Relaxed point defects in InO3Ge3N3 (P-31m)

Each is one defect in a periodic cell, named by the atoms that it adds and removes. Nearby atoms may have rearranged, and its site needn't be the most stable one. Unless it was free, the lattice is the bulk crystal's, which may come from another functional.

One interstitial N atom (Ge24In8N25O24, charge +1), loosely relaxed in r2SCAN+rVV10:
81
Lattice="0 0 9.7366 10.7099 0 0 5.3549 9.275 0" pbc="T T T"
In 10.798 6.131 0.01
In 8.156 7.703 0.007
In 13.441 7.717 0.028
O 1.265 0.633 1.11
O 4.326 1.572 1.137
O 9.688 1.629 1.239
O 7.086 3.04 1.198
O 12.429 3.035 1.176
O 9.868 4.629 1.206
O 4.529 4.652 1.204
O 12.529 6.206 1.225
O 9.878 7.659 1.227
O 12.548 9.234 1.221
O 7.115 6.286 1.26
O 4.506 7.69 1.262
N 7.231 9.002 1.668
Ge 4.443 1.521 2.928
Ge 9.799 1.524 3.02
Ge 1.773 3.066 2.97
Ge 7.134 3.065 2.985
Ge 4.458 4.619 2.991
Ge 9.806 4.611 2.991
Ge 7.134 6.146 3.046
Ge 12.497 6.15 3.01
Ge 9.838 7.689 3.012
Ge 12.49 9.241 3.006
Ge 4.455 7.692 3.053
N 6.22 1.513 3.494
N 3.559 3.062 3.512
N 6.246 4.595 3.548
N 11.599 4.607 3.531
N 11.566 1.565 3.642
N 8.906 3.081 3.563
N 3.558 6.141 3.569
N 8.925 6.157 3.563
N 11.612 7.698 3.575
N 8.983 9.248 3.59
N 14.28 9.248 3.571
Ge 7.108 9.2 3.716
N 6.179 7.585 3.768
N 7.151 9.269 5.983
N 4.475 1.543 6.138
N 9.798 1.539 6.127
N 1.808 3.122 6.098
N 4.49 4.677 6.115
N 7.147 0.003 6.194
N 7.136 3.097 6.158
N 9.826 4.636 6.182
N 7.172 6.186 6.203
N 12.511 6.18 6.198
N 4.478 7.748 6.216
N 9.837 7.73 6.2
Ge 11.592 1.584 6.591
Ge 3.599 3.125 6.602
Ge 3.598 0.006 6.683
Ge 6.253 1.55 6.717
Ge 8.919 3.092 6.7
Ge 6.263 4.643 6.717
Ge 11.619 4.635 6.727
Ge 3.586 6.186 6.74
Ge 6.26 7.722 6.74
Ge 8.935 0.009 6.758
Ge 8.948 6.173 6.756
Ge 11.624 7.732 6.755
O 11.623 1.621 8.372
O 3.664 3.174 8.394
O 3.412 0.038 8.462
O 8.887 0.009 8.541
O 6.215 1.593 8.503
O 8.91 2.997 8.483
O 11.565 4.568 8.51
O 6.219 4.666 8.502
O 3.657 6.249 8.523
O 9.026 6.218 8.535
O 6.369 7.74 8.524
O 11.671 7.662 8.536
In 2.696 1.74 9.502
In 7.962 1.52 9.726
In 5.36 3.132 9.718
In 10.632 3.051 9.71
In 5.41 6.207 9.735

One interstitial N atom (Ge24In8N25O24, charge +3), loosely relaxed in r2SCAN+rVV10:
81
Lattice="0 0 9.7366 10.7099 0 0 5.3549 9.275 0" pbc="T T T"
In 5.316 3.049 -0.001
O 4.828 7.977 1.043
O 6.73 9.074 1.028
O 7.322 0.022 1.232
O 4.353 1.531 1.189
O 9.737 1.689 1.217
O 12.391 2.944 1.232
O 7.058 3.069 1.205
O 4.494 4.68 1.191
O 9.88 4.697 1.203
O 12.562 6.274 1.188
O 9.759 7.722 1.189
O 7.05 6.332 1.272
N 5.543 8.947 1.509
Ge 9.84 1.508 3
Ge 4.438 1.557 2.978
Ge 1.791 3.093 3.01
Ge 7.143 3.094 2.994
Ge 9.816 4.636 2.993
Ge 4.481 4.664 2.981
Ge 12.498 6.211 2.977
Ge 9.785 7.727 2.979
Ge 12.492 9.273 3.009
Ge 7.128 6.206 3.054
N 3.551 0.006 3.525
N 6.223 1.539 3.513
N 3.577 3.12 3.521
N 8.932 3.082 3.532
N 11.623 4.656 3.511
N 14.286 6.204 3.527
N 11.577 7.74 3.518
N 8.907 0.017 3.63
N 11.6 1.569 3.627
N 6.253 4.648 3.553
N 8.916 6.185 3.552
N 6.251 7.726 3.767
Ge 1.803 0.039 4.047
Ge 15.129 7.734 4.045
N 15.155 7.726 6.049
N 1.794 0.011 6.051
N 9.831 1.52 6.147
N 7.144 3.073 6.118
N 9.829 4.622 6.115
N 7.168 6.132 6.138
N 4.461 1.533 6.17
N 1.795 3.087 6.164
N 4.457 4.634 6.179
N 12.503 6.177 6.167
N 9.82 7.732 6.176
N 12.491 9.263 6.163
Ge 6.254 1.542 6.704
Ge 3.571 3.084 6.726
Ge 8.925 3.089 6.664
Ge 6.261 4.597 6.698
Ge 11.601 4.629 6.703
Ge 8.953 6.15 6.694
Ge 6.285 7.66 6.672
Ge 11.606 7.724 6.723
Ge 8.896 0.042 6.753
Ge 11.579 1.591 6.754
Ge 3.541 6.127 6.76
Ge 8.986 9.27 6.762
O 8.964 3.032 8.449
O 6.281 7.663 8.422
O 8.926 0.003 8.519
O 0.892 1.546 8.52
O 6.26 1.572 8.491
O 3.58 3.046 8.508
O 6.213 4.573 8.483
O 11.576 4.642 8.49
O 9 6.178 8.479
O 3.673 6.353 8.51
O 11.635 7.7 8.505
O 8.721 9.264 8.512
In 2.637 1.578 9.717
In 8.006 1.611 9.707
In 10.674 3.148 9.707
In 5.425 6.09 9.673
In 10.766 6.197 9.734
In 8.073 7.611 9.67
In 13.377 7.786 9.715

One interstitial N atom (Ge24In8N25O24, charge -1), loosely relaxed in r2SCAN+rVV10:
81
Lattice="0 0 9.7366 10.7099 0 0 5.3549 9.275 0" pbc="T T T"
In 2.655 1.603 0.019
In 10.796 3.077 0.02
In 5.411 3.06 0.055
In 10.683 6.193 0.059
O 9.791 1.528 1.116
O 7.173 9.231 1.115
O 4.449 1.534 1.198
O 7.152 2.971 1.235
O 4.538 4.621 1.215
O 9.843 4.598 1.201
O 7.136 6.201 1.171
O 12.471 6.217 1.221
O 4.422 7.622 1.214
O 9.741 7.662 1.237
O 12.541 9.255 1.173
O 1.698 2.909 1.423
Ge 9.773 1.439 2.899
Ge 7.103 9.164 2.897
Ge 4.439 1.495 2.983
Ge 7.139 3.019 3.023
Ge 4.444 4.572 2.997
Ge 9.819 4.572 2.986
Ge 7.138 6.095 2.951
Ge 12.479 6.115 3.003
Ge 4.442 7.654 3.003
Ge 9.788 7.674 3.025
Ge 12.453 9.208 2.955
Ge 1.721 2.941 3.404
N 0.773 1.298 3.467
N 6.227 1.471 3.548
N 3.609 3.04 3.544
N 8.937 3.009 3.518
N 6.251 4.569 3.523
N 11.573 4.624 3.55
N 8.905 6.107 3.549
N 6.238 7.627 3.498
N 11.576 7.679 3.528
N 8.882 9.225 3.518
N 14.232 9.194 3.5
N 3.552 6.111 3.569
N 1.555 2.655 5.328
N 9.739 1.477 6.134
N 2.131 3.655 6.131
N 4.487 7.735 6.13
N 7.154 9.155 6.13
N 7.122 0.04 6.169
N 4.473 1.599 6.213
N 7.215 3.122 6.179
N 4.625 4.71 6.235
N 9.89 4.655 6.215
N 7.217 6.168 6.168
N 12.506 6.34 6.235
N 9.838 7.791 6.179
Ge 0.85 1.436 6.451
Ge 3.555 0.047 6.722
Ge 6.279 1.591 6.7
Ge 9.006 3.081 6.724
Ge 3.601 6.2 6.69
Ge 8.983 6.213 6.702
Ge 6.263 7.674 6.706
Ge 14.258 9.24 6.708
Ge 3.722 3.201 6.838
Ge 6.372 4.659 6.793
Ge 11.653 4.804 6.843
Ge 11.591 7.829 6.796
O 1.089 1.849 8.205
O 3.477 0.052 8.504
O 6.307 1.618 8.488
O 9.044 3.011 8.506
O 3.619 6.227 8.486
O 8.99 6.255 8.49
O 6.26 7.64 8.489
O 14.224 9.214 8.491
O 3.67 3.105 8.611
O 6.293 4.608 8.574
O 11.593 4.709 8.616
O 11.586 7.73 8.576
In 8.057 1.518 9.678
In 5.358 6.149 9.723
In 8.035 7.727 9.677
In 13.387 7.686 9.726

One interstitial N atom (Ge24In8N25O24, charge -3), loosely relaxed in r2SCAN+rVV10:
81
Lattice="0 0 9.7366 10.7099 0 0 5.3549 9.275 0" pbc="T T T"
In 10.776 2.851 0.009
In 5.37 3.304 0.004
In 10.734 5.963 0.003
In 5.425 6.414 0.009
In 7.944 1.56 0.061
In 13.305 7.715 0.061
O 1.203 0.015 0.745
O 4.572 1.892 1.239
O 1.81 2.928 1.182
O 7.169 3.185 1.201
O 9.924 4.43 1.219
O 4.57 4.839 1.221
O 12.534 6.088 1.201
O 7.167 6.353 1.187
O 9.941 7.364 1.247
O 9.658 1.562 1.28
O 15.02 7.71 1.278
O 12.496 9.273 1.255
N 8.665 9.259 2.06
Ge 1.537 0 2.5
Ge 4.336 1.396 3.049
Ge 7.103 3.103 2.987
Ge 12.467 3.068 2.968
Ge 4.425 4.617 2.987
Ge 9.778 4.657 2.984
Ge 7.112 6.209 2.972
Ge 12.459 6.171 2.986
Ge 7.077 -0.001 3.062
Ge 9.74 1.562 3.069
Ge 15.096 7.711 3.067
Ge 9.693 7.872 3.054
N 11.55 1.503 3.453
N 6.231 1.573 3.522
N 3.521 3.082 3.534
N 11.575 4.619 3.539
N 6.22 4.656 3.542
N 8.875 6.189 3.541
N 11.588 7.7 3.527
N 6.194 7.772 3.452
N 8.878 3.13 3.601
N 14.234 6.144 3.602
N 14.23 9.273 3.617
N 4.102 -0.001 4.35
N 1.769 -0.001 6.045
N 1.821 3.102 6.117
N 7.176 6.174 6.125
Ge 3.67 0 6.186
N 9.831 1.525 6.181
N 4.518 1.691 6.248
N 7.173 3.111 6.236
N 9.824 4.602 6.204
N 4.47 4.674 6.203
N 12.529 6.164 6.237
N 9.873 7.584 6.248
N 4.48 7.751 6.188
N 7.118 0 6.266
Ge 0.946 1.524 6.655
Ge 11.621 4.608 6.719
Ge 6.266 4.666 6.721
Ge 6.304 7.753 6.668
Ge 8.932 0 6.779
Ge 6.246 1.576 6.787
Ge 3.574 3.139 6.793
Ge 8.953 3.069 6.766
Ge 8.931 6.136 6.798
Ge 3.599 6.205 6.767
Ge 11.601 7.698 6.788
O 3.559 -0.001 8.249
O 1.057 1.597 8.413
O 6.42 7.678 8.426
O 9 2.955 8.543
O 11.558 4.497 8.499
O 6.201 4.77 8.502
O 3.648 6.315 8.545
O 8.832 0.001 8.562
O 6.256 1.692 8.566
O 3.57 3.152 8.569
O 8.932 6.124 8.573
O 11.616 7.58 8.566
In 2.877 1.429 9.711
In 8.247 7.847 9.724

One interstitial N atom (Ge24In8N25O24, charge +2, atomic moments summing to 0.8 μB), loosely relaxed in r2SCAN+rVV10:
81
Lattice="0 0 9.7366 10.7099 0 0 5.3549 9.275 0" pbc="T T T"
In 2.53 1.483 0.031
In 5.226 3.035 0.009
In 10.824 6.263 0.008
In 13.512 7.828 0.03
O 9.664 1.807 1.146
O 4.809 7.88 1.114
O 6.845 9.045 1.13
O 7.316 0.052 1.224
O 4.3 1.507 1.2
O 12.364 2.963 1.223
O 6.99 3.062 1.194
O 4.47 4.677 1.206
O 9.919 4.748 1.193
O 12.609 6.306 1.2
O 9.781 7.74 1.205
O 7.107 6.238 1.27
N 5.526 8.982 1.521
Ge 9.877 1.443 2.873
Ge 4.44 1.538 2.985
Ge 1.793 3.086 3
Ge 7.156 3.079 2.978
Ge 4.489 4.646 2.994
Ge 9.822 4.617 2.977
Ge 12.514 6.2 2.985
Ge 9.798 7.711 2.993
Ge 12.496 9.267 3
Ge 7.141 6.183 3.052
N 6.227 1.53 3.514
N 8.954 3.045 3.496
N 3.578 3.102 3.522
N 11.629 4.648 3.512
N 11.591 7.729 3.523
N 8.915 0.005 3.605
N 11.604 1.556 3.602
N 6.262 4.628 3.561
N 3.576 6.166 3.578
N 8.929 6.167 3.56
N 8.94 9.261 3.579
N 6.277 7.679 3.814
Ge 1.807 0.016 3.987
Ge 15.147 7.719 3.993
N 1.789 0.015 6.032
N 15.154 7.731 6.034
N 9.824 1.531 6.106
N 1.789 3.099 6.146
N 7.129 3.085 6.108
N 9.826 4.641 6.107
N 12.482 9.274 6.144
N 4.446 1.54 6.166
N 4.451 4.627 6.208
N 7.17 6.127 6.181
N 12.505 6.193 6.166
N 9.828 7.732 6.207
Ge 8.921 3.096 6.618
Ge 8.893 0.054 6.719
Ge 6.241 1.55 6.685
Ge 11.569 1.597 6.72
Ge 6.254 4.597 6.736
Ge 11.6 4.643 6.685
Ge 8.954 6.156 6.735
Ge 6.281 7.67 6.674
Ge 11.617 7.737 6.75
Ge 3.618 -0.001 6.761
Ge 3.553 3.082 6.751
Ge 3.544 6.14 6.762
O 8.939 3.07 8.405
O 6.284 7.669 8.427
O 8.917 0.053 8.483
O 6.217 1.594 8.472
O 11.56 1.573 8.484
O 3.503 2.986 8.528
O 6.18 4.557 8.517
O 11.577 4.685 8.471
O 9.028 6.199 8.515
O 3.693 6.354 8.509
O 11.726 7.732 8.526
O 8.715 9.252 8.508
In 7.96 1.651 9.662
In 10.656 3.202 9.662
In 5.436 6.106 9.718
In 8.06 7.617 9.718

One interstitial N atom (Ge24In8N25O24, charge +4, atomic moments summing to 0.9 μB), loosely relaxed in r2SCAN+rVV10:
81
Lattice="0 0 9.7366 10.7099 0 0 5.3549 9.275 0" pbc="T T T"
O 4.784 8.065 1.007
O 6.684 9.166 0.998
O 7.351 0.001 1.248
O 4.384 1.547 1.177
O 12.383 2.912 1.247
O 7.116 3.059 1.202
O 9.855 4.641 1.204
O 4.509 4.67 1.179
O 12.533 6.249 1.18
O 9.771 7.704 1.181
O 9.789 1.588 1.335
O 7.009 6.416 1.263
N 5.487 9.046 1.332
Ge 4.439 1.561 2.968
Ge 1.79 3.091 3.024
Ge 7.132 3.095 2.995
Ge 9.819 4.647 2.997
Ge 4.478 4.665 2.97
Ge 7.118 6.224 3.041
Ge 12.495 6.211 2.971
Ge 9.789 7.729 2.973
Ge 12.495 9.27 3.026
Ge 9.829 1.527 3.183
N 3.541 0.008 3.491
N 6.224 1.54 3.511
N 3.578 3.121 3.52
N 8.92 3.103 3.541
N 6.254 4.657 3.533
N 11.621 4.655 3.512
N 8.908 6.189 3.536
N 14.289 6.214 3.493
N 11.576 7.738 3.524
N 8.906 0.004 3.671
N 11.611 1.565 3.667
N 6.237 7.75 3.729
Ge 1.815 0.03 4.075
Ge 15.132 7.719 4.075
N 1.795 0.004 6.066
N 7.155 3.07 6.128
N 9.825 4.612 6.131
N 7.161 6.143 6.134
N 15.161 7.72 6.066
N 4.467 1.526 6.162
N 9.83 1.518 6.162
N 1.798 3.082 6.166
N 4.464 4.641 6.153
N 12.506 6.167 6.164
N 9.81 7.728 6.155
N 12.493 9.256 6.167
Ge 6.257 1.537 6.703
Ge 3.583 3.087 6.693
Ge 8.926 3.087 6.704
Ge 6.263 4.599 6.683
Ge 11.603 4.623 6.706
Ge 8.948 6.15 6.685
Ge 6.286 7.66 6.7
Ge 11.598 7.714 6.696
Ge 8.892 0.035 6.763
Ge 11.585 1.59 6.763
Ge 3.54 6.118 6.762
Ge 8.994 9.268 6.763
O 3.371 0.006 8.515
O 0.907 1.539 8.533
O 6.269 1.556 8.492
O 8.978 2.993 8.493
O 3.628 3.092 8.479
O 6.237 4.582 8.47
O 11.582 4.62 8.495
O 8.979 6.166 8.472
O 14.378 6.355 8.514
O 6.278 7.681 8.454
O 11.576 7.677 8.482
O 14.278 9.256 8.534
In 8.005 1.571 9.716
In 2.697 1.65 9.676
In 5.368 3.058 9.724
In 10.694 3.125 9.717
In 5.418 6.079 9.656
In 10.734 6.152 9.726
In 8.097 7.627 9.658
In 13.29 7.758 9.678

One interstitial N atom (Ge24In8N25O24, charge -2, atomic moments summing to 0.7 μB), loosely relaxed in r2SCAN+rVV10:
81
Lattice="0 0 9.7366 10.7099 0 0 5.3549 9.275 0" pbc="T T T"
In 7.983 1.552 0.037
In 5.364 3.22 0.012
In 10.719 6.053 0.012
In 13.339 7.72 0.037
O 6.752 9.274 0.771
O 4.521 1.763 1.22
O 1.795 2.937 1.186
O 7.165 3.159 1.184
O 9.909 4.505 1.221
O 4.555 4.769 1.221
O 12.52 6.114 1.184
O 7.151 6.337 1.186
O 9.878 7.512 1.219
O 12.528 9.273 1.235
O 9.708 1.572 1.26
O 15.064 7.701 1.26
N 3.252 -0.001 2.439
Ge 1.477 -0.001 2.569
Ge 1.765 3.058 2.967
Ge 7.12 3.121 2.968
Ge 4.436 4.612 2.995
Ge 9.791 4.661 2.996
Ge 7.12 6.215 2.967
Ge 12.476 6.152 2.969
Ge 12.438 9.274 3.032
Ge 4.387 1.429 3.073
Ge 9.724 1.571 3.053
Ge 15.079 7.702 3.053
Ge 9.743 7.845 3.073
N 11.523 1.516 3.465
N 6.261 1.588 3.501
N 3.536 3.071 3.536
N 11.587 4.609 3.533
N 6.233 4.663 3.533
N 8.892 6.203 3.536
N 11.616 7.683 3.502
N 6.168 7.756 3.465
N 8.882 3.14 3.587
N 14.237 6.133 3.586
N 14.228 9.273 3.595
N 9.61 9.274 4.395
N 1.762 -0.001 6.044
N 1.813 3.103 6.127
N 7.169 6.17 6.127
N 7.122 -0.001 6.24
N 9.828 1.529 6.165
N 7.168 3.105 6.222
N 9.824 4.608 6.186
N 4.469 4.665 6.186
N 12.523 6.168 6.222
N 4.473 7.744 6.165
N 4.512 1.67 6.268
N 9.868 7.603 6.268
Ge 8.993 9.274 6.315
Ge 0.932 1.529 6.661
Ge 8.949 3.074 6.747
Ge 11.617 4.617 6.721
Ge 6.263 4.656 6.72
Ge 3.595 6.198 6.747
Ge 6.287 7.744 6.66
Ge 6.254 1.569 6.782
Ge 3.572 3.138 6.781
Ge 8.927 6.135 6.782
Ge 11.609 7.704 6.782
Ge 14.29 9.274 6.753
O 3.518 0 8.265
O 1.013 1.611 8.426
O 6.369 7.663 8.426
O 8.993 2.977 8.526
O 11.544 4.555 8.503
O 6.19 4.718 8.503
O 3.639 6.294 8.527
O 14.204 9.273 8.536
O 6.268 1.655 8.562
O 3.568 3.155 8.56
O 8.924 6.118 8.561
O 11.625 7.617 8.561
In 2.822 1.474 9.671
In 10.758 2.947 9.734
In 5.405 6.327 9.734
In 8.179 7.8 9.671

One interstitial Ge atom (Ge25In8N24O24, charge +4), loosely relaxed in r2SCAN+rVV10:
81
Lattice="0 0 9.7366 10.7099 0 0 5.3549 9.275 0" pbc="T T T"
O 9.908 1.389 1.095
O 4.552 7.885 1.094
O 6.961 9.273 1.095
O 7.277 0 1.208
O 4.457 1.581 1.23
O 1.717 2.971 1.208
O 7.11 3.069 1.23
O 4.495 4.623 1.23
O 9.851 4.648 1.227
O 12.466 6.205 1.23
O 7.07 6.3 1.208
O 9.812 7.691 1.228
Ge 7.123 -0.001 2.994
Ge 9.832 1.523 3.027
Ge 4.463 1.556 3.02
Ge 1.796 3.107 2.993
Ge 7.132 3.084 3.02
Ge 4.473 4.632 3.019
Ge 9.828 4.64 3.017
Ge 7.151 6.166 2.993
Ge 12.487 6.189 3.019
Ge 9.818 7.717 3.018
Ge 4.477 7.75 3.028
Ge 7.117 9.274 3.028
N 0.894 1.542 3.536
N 8.944 3.061 3.466
N 3.589 6.212 3.467
N 6.249 7.731 3.535
N 8.894 9.274 3.467
N 14.286 9.274 3.535
N 6.245 1.531 3.568
N 3.563 3.101 3.568
N 6.263 4.639 3.568
N 11.618 4.633 3.566
N 8.918 6.171 3.566
N 11.6 7.742 3.567
N 4.465 1.531 6.165
N 9.816 1.541 6.197
N 7.147 3.101 6.164
N 4.446 4.64 6.165
N 9.801 4.633 6.163
N 12.502 6.171 6.163
N 9.819 7.741 6.164
N 15.171 7.731 6.197
N 7.135 9.274 6.195
N 1.766 3.061 6.264
N 7.121 6.212 6.265
N 12.526 9.274 6.265
Ge 0.878 1.523 6.7
Ge 6.247 1.555 6.713
Ge 3.578 3.084 6.713
Ge 8.914 3.106 6.738
Ge 6.236 4.632 6.713
Ge 11.591 4.64 6.711
Ge 8.933 6.188 6.712
Ge 14.269 6.166 6.739
Ge 6.233 7.75 6.702
Ge 11.602 7.717 6.712
Ge 8.942 9.274 6.738
Ge 14.303 9.273 6.705
O 6.253 1.582 8.503
O 8.994 2.973 8.524
O 3.599 3.067 8.502
O 6.214 4.623 8.503
O 11.57 4.65 8.501
O 8.954 6.203 8.502
O 3.637 6.301 8.524
O 11.608 7.69 8.502
O 8.788 9.272 8.523
O 9.105 -0.001 8.637
O 0.803 1.387 8.638
O 6.157 7.884 8.637
Ge 0.001 -0.001 9.734
In 2.772 1.597 9.734
In 7.939 1.601 9.735
In 5.354 3.091 9.735
In 10.712 3.199 9.732
In 5.353 6.074 9.734
In 10.71 6.181 9.734
In 8.126 7.671 9.733
In 13.293 7.675 9.735

One interstitial Ge atom (Ge25In8N24O24, charge +3, atomic moments summing to 0.8 μB), relaxed in r2SCAN+rVV10:
81
Lattice="0 0 9.7366 10.7099 0 0 5.3549 9.275 0" pbc="T T T"
O 9.887 1.426 1.12
O 4.531 7.846 1.121
O 7.002 9.274 1.12
O 4.46 1.581 1.231
O 1.722 2.98 1.212
O 7.11 3.071 1.23
O 4.495 4.62 1.23
O 9.849 4.652 1.229
O 12.464 6.203 1.23
O 7.076 6.292 1.213
O 9.814 7.692 1.23
O 12.624 9.274 1.214
Ge 9.827 1.531 3.038
Ge 4.465 1.553 3.022
Ge 1.793 3.102 2.999
Ge 7.133 3.088 3.021
Ge 4.47 4.631 3.021
Ge 9.825 4.641 3.02
Ge 7.147 6.171 3
Ge 12.488 6.185 3.021
Ge 4.471 7.741 3.038
Ge 9.819 7.72 3.022
Ge 7.126 9.274 3.038
Ge 12.483 9.274 3.001
N 0.893 1.542 3.548
N 8.936 3.073 3.491
N 3.581 6.199 3.491
N 6.248 7.731 3.548
N 8.908 9.274 3.494
N 14.286 9.274 3.549
N 6.247 1.534 3.568
N 3.563 3.098 3.567
N 6.26 4.64 3.568
N 11.615 4.632 3.566
N 8.918 6.174 3.567
N 11.602 7.739 3.568
N 4.463 1.534 6.163
N 9.817 1.542 6.184
N 1.774 3.073 6.24
N 7.147 3.098 6.164
N 4.45 4.64 6.165
N 9.805 4.632 6.164
N 7.128 6.199 6.24
N 12.502 6.174 6.164
N 9.818 7.739 6.164
N 15.172 7.73 6.184
N 7.134 9.274 6.183
N 12.513 9.274 6.237
Ge 0.883 1.531 6.693
Ge 6.246 1.553 6.709
Ge 3.577 3.087 6.71
Ge 8.917 3.102 6.732
Ge 6.24 4.631 6.71
Ge 11.595 4.641 6.71
Ge 3.562 6.17 6.733
Ge 8.932 6.185 6.71
Ge 6.238 7.741 6.693
Ge 11.601 7.72 6.709
Ge 8.937 9.274 6.731
Ge 14.294 9.274 6.694
O 6.25 1.58 8.5
O 8.989 2.98 8.519
O 3.6 3.07 8.501
O 6.215 4.621 8.502
O 11.57 4.652 8.501
O 8.955 6.202 8.501
O 3.633 6.292 8.52
O 11.605 7.692 8.5
O 8.795 9.273 8.518
O 0.823 1.426 8.611
O 6.178 7.846 8.611
O 14.418 9.274 8.612
In 2.766 1.595 9.734
In 7.943 1.596 9.734
In 5.355 3.09 9.734
In 10.71 3.194 9.734
In 5.355 6.079 9.734
In 10.71 6.183 9.733
In 8.121 7.676 9.734
In 13.298 7.677 9.734
Ge 5.355 9.274 9.734

One interstitial In atom (Ge24In9N24O24, charge +3), loosely relaxed in r2SCAN+rVV10:
81
Lattice="0 0 9.7366 10.7099 0 0 5.3549 9.275 0" pbc="T T T"
O 7.277 0.001 1.217
O 4.477 1.579 1.234
O 9.815 1.551 1.186
O 1.717 2.969 1.217
O 7.103 3.086 1.234
O 4.483 4.608 1.234
O 9.841 4.664 1.231
O 12.458 6.189 1.233
O 7.07 6.3 1.217
O 4.458 7.721 1.186
O 9.83 7.694 1.232
O 7.149 9.273 1.186
Ge 7.132 0 3.004
Ge 4.469 1.55 3.024
Ge 1.791 3.099 3.004
Ge 7.134 3.093 3.024
Ge 4.465 4.63 3.024
Ge 9.82 4.643 3.021
Ge 7.145 6.174 3.003
Ge 12.489 6.181 3.023
Ge 9.824 7.724 3.022
Ge 1.789 -0.001 3.059
Ge 9.818 1.547 3.057
Ge 4.462 7.726 3.059
N 3.569 -0.001 3.531
N 8.929 3.088 3.529
N 3.573 6.185 3.531
N 0.892 1.539 3.556
N 6.253 1.537 3.567
N 3.563 3.093 3.566
N 6.255 4.643 3.566
N 11.61 4.63 3.564
N 8.919 6.18 3.564
N 6.247 7.734 3.554
N 11.607 7.737 3.565
N 14.288 9.274 3.555
N 4.458 1.536 6.167
N 9.817 1.539 6.178
N 7.147 3.092 6.167
N 12.491 3.087 6.2
N 4.454 4.643 6.167
N 9.809 4.629 6.166
N 7.135 6.185 6.2
N 12.501 6.18 6.165
N 9.812 7.736 6.166
N 15.172 7.733 6.178
N 7.132 9.273 6.177
N 12.496 9.274 6.2
Ge 0.892 1.546 6.669
Ge 6.241 1.549 6.709
Ge 3.575 3.092 6.709
Ge 8.919 3.098 6.729
Ge 6.245 4.629 6.708
Ge 11.6 4.642 6.707
Ge 3.563 6.173 6.729
Ge 8.93 6.179 6.707
Ge 6.247 7.725 6.671
Ge 11.596 7.723 6.707
Ge 8.933 9.273 6.729
Ge 14.276 9.273 6.673
O 8.916 0 8.546
O 0.899 1.551 8.544
O 6.235 1.579 8.499
O 8.995 2.973 8.516
O 3.606 3.084 8.499
O 6.224 4.608 8.498
O 11.582 4.665 8.497
O 8.961 6.186 8.497
O 14.347 6.302 8.516
O 6.251 7.72 8.545
O 11.589 7.694 8.497
O 8.788 9.272 8.515
In 2.786 1.604 9.735
In 7.926 1.609 9.735
In 5.355 3.091 9.735
In 10.714 3.213 9.733
In 5.353 6.058 9.734
In 10.71 6.182 9.733
In 8.139 7.663 9.734
In 13.279 7.668 9.735
In 5.356 9.274 9.733

One interstitial In atom (Ge24In9N24O24, charge +1), loosely relaxed in r2SCAN+rVV10:
81
Lattice="0 0 9.7366 10.7099 0 0 5.3549 9.275 0" pbc="T T T"
In 8.033 1.566 0.025
In 5.241 3.024 0.029
In 10.822 3.029 0.026
In 5.367 6.172 0.026
In 10.69 6.177 0.025
In 13.385 7.731 0.025
In 8.027 7.861 0.023
O 7.223 0.033 1.234
O 9.923 1.539 1.224
O 7.066 3.017 1.192
O 4.399 4.547 1.224
O 9.917 4.613 1.19
O 12.423 6.244 1.233
O 7.108 6.286 1.19
O 4.443 7.639 1.234
O 9.765 7.829 1.223
In 2.672 1.538 1.262
O 4.605 1.713 1.855
O 12.276 3.135 1.852
O 7.207 9.058 1.856
Ge 7.181 0.014 3.017
Ge 9.83 1.541 3.016
Ge 7.168 3.082 2.971
Ge 4.448 4.628 3.016
Ge 9.811 4.67 2.969
Ge 7.114 6.166 2.968
Ge 12.461 6.215 3.016
Ge 4.451 7.686 3.018
Ge 9.812 7.747 3.015
N 8.951 3.117 3.49
N 6.254 4.604 3.487
N 8.89 6.196 3.488
N 14.234 6.155 3.539
N 11.598 7.783 3.537
N 14.325 9.251 3.539
Ge 4.627 1.561 3.682
Ge 12.396 3.229 3.679
Ge 7.067 9.122 3.685
N 6.476 1.551 3.766
N 11.483 4.836 3.763
N 6.134 7.526 3.768
N 11.507 1.529 3.94
N 3.602 3.183 3.943
N 8.986 9.201 3.942
N 4.553 1.529 5.846
N 12.458 3.184 5.845
N 7.073 9.201 5.844
N 9.584 1.551 6.02
N 4.577 4.838 6.022
N 9.925 7.529 6.024
Ge 11.433 1.563 6.105
Ge 3.665 3.23 6.101
Ge 8.991 9.123 6.108
N 12.535 6.156 6.247
N 15.169 7.783 6.248
N 12.444 9.252 6.247
N 7.109 3.118 6.298
N 9.806 4.604 6.298
N 7.17 6.195 6.298
Ge 8.879 0.015 6.769
Ge 6.23 1.541 6.77
Ge 8.892 3.08 6.817
Ge 11.612 4.629 6.769
Ge 6.247 4.67 6.821
Ge 3.599 6.215 6.77
Ge 8.946 6.165 6.818
Ge 6.245 7.745 6.769
Ge 11.61 7.687 6.769
O 11.454 1.715 7.933
O 3.793 3.138 7.931
O 8.846 9.066 7.935
In 2.678 1.554 8.526
O 8.837 0.032 8.553
O 6.142 1.54 8.563
O 8.999 3.017 8.595
O 11.659 4.55 8.562
O 6.146 4.611 8.599
O 3.635 6.243 8.553
O 8.95 6.285 8.597
O 11.617 7.641 8.553
O 6.289 7.824 8.562
